Relaxed surfaces of SrSn2O3 (Pcca)

Miller indices refer to the conventional cell with roughly a = 5.7 Å, b = 9.3 Å, c = 10.0 Å. A slab's termination, or an adsorbate's site, needn't be the most stable one. Unless it was free, the lattice is the bulk crystal's, which may come from another functional.

A (010) slab with H added as an adsorbate (1 H, 12 O, 8 Sn and 4 Sr atoms, net moment 1 μB), relaxed in r2SCAN+rVV10 with the first 14 atoms held:
25
Lattice="5.6861 0 0 0 9.8311 0 0 0 20.9484" pbc="T T F"
Sn 0.777 0.891 6.45
Sn 4.909 4.025 6.45
Sn 2.066 5.806 6.45
Sn 3.62 8.94 6.45
O 2.449 0.474 7.648
O 0 2.458 7.632
O 3.237 4.442 7.648
O 0.394 5.389 7.648
O 2.843 7.373 7.632
O 5.292 9.357 7.648
Sr 4.265 1.22 9.224
Sr 1.422 3.695 9.224
Sr 4.265 6.136 9.224
Sr 1.422 8.611 9.224
O 0.61 0.874 10.652
O 2.468 5.416 10.738
O 2.997 2.529 10.842
O 5.349 4.517 10.819
O 5.675 7.433 10.825
O 3.232 9.379 10.796
H 5.666 0.518 11.317
Sn 2.261 0.99 12.042
Sn 3.685 4.144 12.016
Sn 0.86 5.876 11.993
Sn 4.372 8.324 12.27

A (010) slab with H added as an adsorbate (1 H, 12 O, 8 Sn and 4 Sr atoms, net moment 1 μB), relaxed in r2SCAN+rVV10 with the first 14 atoms held:
25
Lattice="5.6861 0 0 0 9.8311 0 0 0 20.9484" pbc="T T F"
Sn 0.777 0.891 6.45
Sn 4.909 4.025 6.45
Sn 2.066 5.806 6.45
Sn 3.62 8.94 6.45
O 2.449 0.474 7.648
O 0 2.458 7.632
O 3.237 4.442 7.648
O 0.394 5.389 7.648
O 2.843 7.373 7.632
O 5.292 9.357 7.648
Sr 4.265 1.22 9.224
Sr 1.422 3.695 9.224
Sr 4.265 6.136 9.224
Sr 1.422 8.611 9.224
O 0.38 0.482 10.827
O 2.843 2.449 10.803
O 5.287 4.442 10.799
O 2.447 5.383 10.803
O 0 7.378 10.826
O 3.237 9.37 10.768
Sn 2.074 0.816 11.964
Sn 3.617 4.011 12.001
Sn 0.778 5.802 12.006
Sn 4.918 8.921 12.03
H 1.469 9.23 13.051

A (010) slab with H added as an adsorbate (1 H, 12 O, 8 Sn and 4 Sr atoms, net moment 1 μB), relaxed in r2SCAN+rVV10 with the first 14 atoms held:
25
Lattice="5.6861 0 0 0 9.8311 0 0 0 20.9484" pbc="T T F"
Sn 0.777 0.891 6.45
Sn 4.909 4.025 6.45
Sn 2.066 5.806 6.45
Sn 3.62 8.94 6.45
O 2.449 0.474 7.648
O 0 2.458 7.632
O 3.237 4.442 7.648
O 0.394 5.389 7.648
O 2.843 7.373 7.632
O 5.292 9.357 7.648
Sr 4.265 1.22 9.224
Sr 1.422 3.695 9.224
Sr 4.265 6.136 9.224
Sr 1.422 8.611 9.224
O 0.393 0.465 10.804
O 2.855 2.464 10.822
O 5.289 4.435 10.775
O 2.45 5.392 10.793
O 5.67 7.365 10.825
O 3.239 9.364 10.789
Sn 2.066 0.889 12
Sn 3.646 4.032 11.998
Sn 0.839 5.874 11.977
Sn 4.893 8.948 12.011
H 1.756 7.068 13.027

A (010) slab (12 O, 8 Sn and 4 Sr atoms), relaxed in r2SCAN+rVV10 with the first 14 atoms held:
24
Lattice="5.6861 0 0 0 9.8311 0 0 0 20.9484" pbc="T T F"
Sn 0.777 0.891 6.45
Sn 4.909 4.025 6.45
Sn 2.066 5.806 6.45
Sn 3.62 8.94 6.45
O 2.449 0.474 7.648
O 0 2.458 7.632
O 3.237 4.442 7.648
O 0.394 5.389 7.648
O 2.843 7.373 7.632
O 5.292 9.357 7.648
Sr 4.265 1.22 9.224
Sr 1.422 3.695 9.224
Sr 4.265 6.136 9.224
Sr 1.422 8.611 9.224
O 0.395 0.473 10.8
O 2.844 2.458 10.815
O 5.291 4.442 10.8
O 2.448 5.389 10.799
O 0 7.373 10.815
O 3.237 9.357 10.8
Sn 2.067 0.89 11.999
Sn 3.619 4.026 11.999
Sn 0.776 5.806 11.999
Sn 4.91 8.941 11.999
